Relaxed surfaces of AsSc3Te3 (I4132)

Miller indices refer to the conventional cell with roughly a = 11.5 Å. A slab's termination, or an adsorbate's site, needn't be the most stable one. Unless it was free, the lattice is the bulk crystal's, which may come from another functional.

A (100) slab (8 As, 24 Sc and 24 Te atoms), relaxed in r2SCAN:
56
Lattice="11.4649 0 0 0 11.4649 0 0 0 23.6544" pbc="T T F"
Te 10.133 1.367 6.957
Te 1.332 4.366 6.957
Te 4.238 1.372 7.415
Te 7.227 4.36 7.415
Te 4.301 7.208 7.411
Te 7.164 9.99 7.411
Sc 1.396 1.388 7.609
Sc 10.069 4.344 7.609
Sc 1.307 7.194 7.645
As 10.05 7.201 7.58
As 1.415 9.996 7.58
Sc 10.158 10.004 7.645
Sc 7.34 7.15 7.802
Sc 4.125 10.047 7.802
Sc 4.297 1.37 10.34
Sc 7.168 4.363 10.34
Sc 9.974 7.181 10.32
Sc 1.491 10.017 10.32
Te 7.175 1.428 10.379
Te 1.398 1.465 10.429
Te 4.289 4.305 10.379
Te 10.067 4.267 10.429
Te 1.454 7.112 10.436
Sc 4.393 7.22 10.371
Sc 7.072 9.977 10.371
Te 10.011 10.085 10.436
As 7.172 7.177 10.462
As 4.293 10.02 10.462
As 4.293 1.445 13.192
Te 10.011 1.38 13.218
As 7.172 4.288 13.192
Te 1.454 4.353 13.218
Te 10.067 7.198 13.226
Te 1.398 9.999 13.226
Sc 1.491 1.448 13.334
Sc 7.072 1.488 13.284
Sc 4.393 4.245 13.284
Sc 9.974 4.284 13.334
Sc 7.168 7.102 13.315
Te 4.289 7.16 13.275
Te 7.175 10.037 13.275
Sc 4.297 10.095 13.315
Sc 4.125 1.417 15.852
Sc 7.34 4.315 15.852
Sc 10.158 1.461 16.01
Sc 1.307 4.271 16.01
Sc 10.069 7.121 16.045
Sc 1.396 10.077 16.045
As 1.415 1.469 16.075
As 10.05 4.264 16.075
Te 7.164 1.475 16.243
Te 4.301 4.257 16.243
Te 7.227 7.105 16.239
Te 4.238 10.092 16.239
Te 1.332 7.099 16.697
Te 10.133 10.098 16.697

A (310) slab (12 As, 36 Sc and 36 Te atoms), relaxed in r2SCAN:
84
Lattice="11.4649 0 0 -5.7324 18.1275 0 0 0 25.7998" pbc="T T F"
Te -4.46 16.407 7.284
Te 1.578 16.455 7.321
Te 3.956 10.686 7.496
Te 4.375 1.173 7.886
Sc 4.291 16.703 7.857
Te -1.299 10.067 8.239
Sc 1.46 0.934 8.446
Sc 7.207 1.008 8.536
As 10.04 1.054 8.493
Sc 1.48 10.4 8.599
Te 1.397 3.72 8.726
Te 7.161 12.654 9.182
Sc 4.357 3.58 9.345
As 7.21 3.617 9.344
Sc 4.156 12.736 9.34
Sc 10.014 3.537 9.41
As 1.376 12.822 9.442
Sc -1.352 12.588 9.555
Te 4.361 6.326 10.094
Te -1.466 6.357 10.092
Sc -4.39 15.393 10.068
Te -1.446 15.397 10.08
Sc 1.492 15.401 10.066
As 4.289 15.423 10.201
Sc 7.143 6.094 10.434
Sc 10.035 0.002 11.047
Te 7.158 9.03 11.045
Sc -1.425 9.124 11.041
Te 1.496 9.054 11.069
Te -4.248 18.125 11.098
Te 7.127 0.012 11.151
Te 4.275 2.683 12.016
Sc 7.188 2.816 11.976
Te 4.315 11.752 11.977
Sc 7.241 11.825 11.992
Sc 1.367 11.854 12.005
Te 10.094 2.735 12.093
As -1.436 11.757 12.084
As -4.287 14.52 12.787
Te 1.432 5.37 12.88
Sc 4.362 5.444 12.89
Sc -1.486 5.515 12.94
Sc -1.486 14.426 12.86
Sc 4.362 14.496 12.91
Te 1.432 14.57 12.92
As 7.178 5.421 13.013
As -1.436 8.184 13.716
Te -1.371 17.205 13.706
Sc 1.367 8.087 13.795
Sc 7.241 8.116 13.807
Te 4.315 8.189 13.823
Sc -4.277 17.125 13.824
Te 4.275 17.257 13.784
Te 1.395 1.801 14.649
Te 7.217 1.815 14.701
Te 1.496 10.886 14.731
Sc 4.303 1.811 14.753
Sc -1.425 10.816 14.759
Te 7.158 10.91 14.754
Sc -4.322 13.846 15.365
As 4.289 4.517 15.599
Sc 1.492 4.54 15.734
Sc 7.075 4.547 15.732
Te 10.019 4.544 15.719
Te -1.466 13.583 15.708
Te 4.361 13.615 15.705
Sc -1.352 7.353 16.245
As 1.376 7.118 16.357
Sc -1.451 16.403 16.39
Sc 4.156 7.204 16.46
As -4.254 16.323 16.456
Sc 4.357 16.36 16.455
Te 7.161 7.286 16.618
Te 1.397 16.22 17.074
Sc 1.48 9.54 17.201
Sc 1.475 0.805 17.264
As 4.307 0.759 17.307
Sc 7.193 0.879 17.354
Te -1.299 9.873 17.561
Te 10.108 0.64 17.914
Sc 4.291 3.237 17.943
Te 3.956 9.254 18.304
Te 1.578 3.485 18.479
Te 7.004 3.534 18.515

A (110) slab (8 As, 24 Sc and 24 Te atoms), relaxed in r2SCAN:
56
Lattice="9.9289 0 0 -3.3096 9.361 0 0 0 31.1311" pbc="T T F"
Te 3.541 3.213 6.971
Te 5.79 8.036 7.423
Sc 4.312 5.677 7.862
Te 9.04 2.264 9.393
Te 2.417 7.043 9.432
Te -0.822 9.356 9.38
Sc 4.199 2.46 9.54
As 5.832 4.714 9.694
Sc 7.238 7.048 9.674
Sc 4.309 9.229 9.667
As 5.8 1.138 11.44
Sc 7.393 3.423 11.428
Sc 0.789 1.111 11.487
Te 2.427 3.528 11.465
Te -0.821 5.844 11.456
Sc 0.792 8.311 11.524
Sc 4.192 5.855 11.553
As 5.789 8.177 11.607
As 2.467 0.002 13.515
Sc 7.405 0.021 13.452
Sc 4.136 2.238 13.452
Te 2.443 7.027 13.543
Sc -2.441 7.082 13.519
Te -0.807 2.335 13.554
Te 5.805 4.642 13.579
Sc 0.928 1.09 15.554
Te 5.781 1.186 15.57
Te 2.501 3.505 15.562
Te -0.828 5.822 15.568
Te 5.765 8.181 15.563
Sc 0.718 8.259 15.577
Te -0.808 2.306 17.588
Te 5.751 4.681 17.552
Te 2.47 7.038 17.577
Sc -2.439 7.08 17.612
As -0.82 9.347 17.616
Sc 4.041 2.305 17.679
Sc 0.861 4.648 17.679
As -0.839 5.843 19.525
Sc 0.953 1.177 19.607
Sc 7.433 3.564 19.578
Sc 0.784 8.135 19.644
Te 5.827 1.124 19.666
As 2.449 3.508 19.691
Sc 4.073 5.771 19.703
Te 5.784 8.194 19.675
As 5.81 4.729 21.437
Sc 0.645 4.799 21.464
Sc -2.387 6.833 21.457
Sc 4.229 2.439 21.591
Te -0.784 2.286 21.699
Te 2.431 6.938 21.739
Te 2.475 0.003 21.751
Sc 7.224 3.617 23.269
Te -0.973 5.797 23.708
Te 5.159 2.07 24.16

A (411) slab (16 As, 48 Sc and 48 Te atoms), relaxed in r2SCAN with the first 40 atoms held:
112
Lattice="16.2138 0 0 -8.1069 17.1973 0 0 0 25.7381" pbc="T T F"
Sc 1.972 5.281 10.934
Sc -2.027 5.359 10.879
Sc 0.055 15.738 11.426
As 0 7.166 11.518
Te 4.071 7.166 11.518
Te 8.09 7.166 11.518
As 12.16 7.166 11.518
Sc -4.108 15.842 11.463
Sc 3.998 15.686 11.573
Sc 8.162 15.79 11.61
Sc 1.972 9.05 12.102
As 2.027 0.478 12.193
Te 6.089 0.482 12.208
Te 10.134 0.494 12.199
Te 14.178 0.49 12.185
Sc -2.027 8.973 12.157
Sc 10.189 8.998 12.249
Sc 0.11 2.389 12.869
Sc 3.943 2.389 12.869
Te -4.045 10.999 12.86
Te -0.009 10.991 12.883
Te 4.062 10.975 12.878
Te 8.098 10.983 12.855
As 2.027 4.299 13.545
Te 6.089 4.295 13.53
Te 10.134 4.283 13.539
Sc 2.082 12.976 13.49
Te 14.178 4.287 13.553
Sc 10.079 12.924 13.636
Sc 6.08 13.002 13.581
Sc 0.055 6.184 14.128
Sc 12.105 6.288 14.165
Te -4.036 14.809 14.22
Te -0.017 14.809 14.22
As 4.053 14.809 14.22
As 8.107 14.809 14.22
Sc 3.998 6.132 14.275
Sc 8.162 6.236 14.312
Sc -6.135 16.694 14.804
Sc 6.08 16.616 14.859
Te -4.038 13.694 6.685
Te 0.092 13.058 7.331
Sc 11.928 4.982 7.666
Te 6.087 6.611 7.682
Te -1.992 6.402 7.99
Te 2.013 6.286 8.118
As 10.092 6.512 8.194
Sc -2.046 14.902 8.214
Sc -5.706 15.072 8.327
Sc 1.715 14.984 8.469
Te 3.941 16.647 8.651
Te 8.238 16.704 8.712
Sc 4.095 8.161 8.838
Sc 7.986 8.205 8.872
Te 5.95 10.35 8.909
As -0.102 16.778 8.861
As -3.946 16.881 8.923
Sc 0.211 8.176 9.063
Sc 12.028 8.176 9.075
Te -1.981 10.047 9.384
Sc 10.007 1.26 9.545
Te 8.171 3.387 9.478
As 2.057 10.035 9.539
Te 10.084 10.105 9.506
Sc 6.124 1.375 9.582
Sc 2.105 1.289 9.681
Te 12.175 3.362 9.889
Te -0.004 3.334 10.117
Te 4.061 3.376 10.106
Sc 0.161 11.917 10.06
Sc 3.976 11.805 10.224
Sc 10.067 5.287 10.662
Te -6.066 13.803 10.831
Te -2.046 13.823 10.826
As 2.047 13.831 10.842
Te 6.073 13.858 10.815
Te -2.036 8.126 14.933
Te 6.063 8.14 14.904
As 10.156 8.134 14.895
Te 2.031 8.174 14.905
Sc 2.11 16.637 15.103
Sc -4.154 10.15 15.5
Te 0.012 1.456 15.619
Te 4.058 1.416 15.652
Sc 8.256 10.052 15.679
Te 12.157 1.38 15.77
Sc 2.079 3.489 16.052
Te 8.137 1.394 16.2
Sc 10.236 3.427 16.179
Sc 6.048 3.478 16.153
Te 2.086 11.84 16.229
As 10.134 11.934 16.199
Te 6.117 11.876 16.332
Sc 4.033 13.878 16.709
Sc 8.176 13.887 16.708
As 4.135 5.116 16.834
Sc -0.007 13.611 16.78
Sc -4.17 13.723 16.816
As 8.049 5.128 16.855
Te -2.198 11.645 16.871
Te 0.122 5.29 17.018
Te 12.113 5.352 17.077
Sc 9.834 6.945 17.256
Sc 2.384 6.932 17.413
Sc 6.093 7.051 17.515
As 1.998 15.379 17.543
Te 6.1 15.62 17.616
Te -6.048 15.675 17.622
Te -2.025 15.184 18.289
Sc 0.12 16.765 18.278
Te 8.225 8.88 18.404
Te 4.102 8.278 19.035
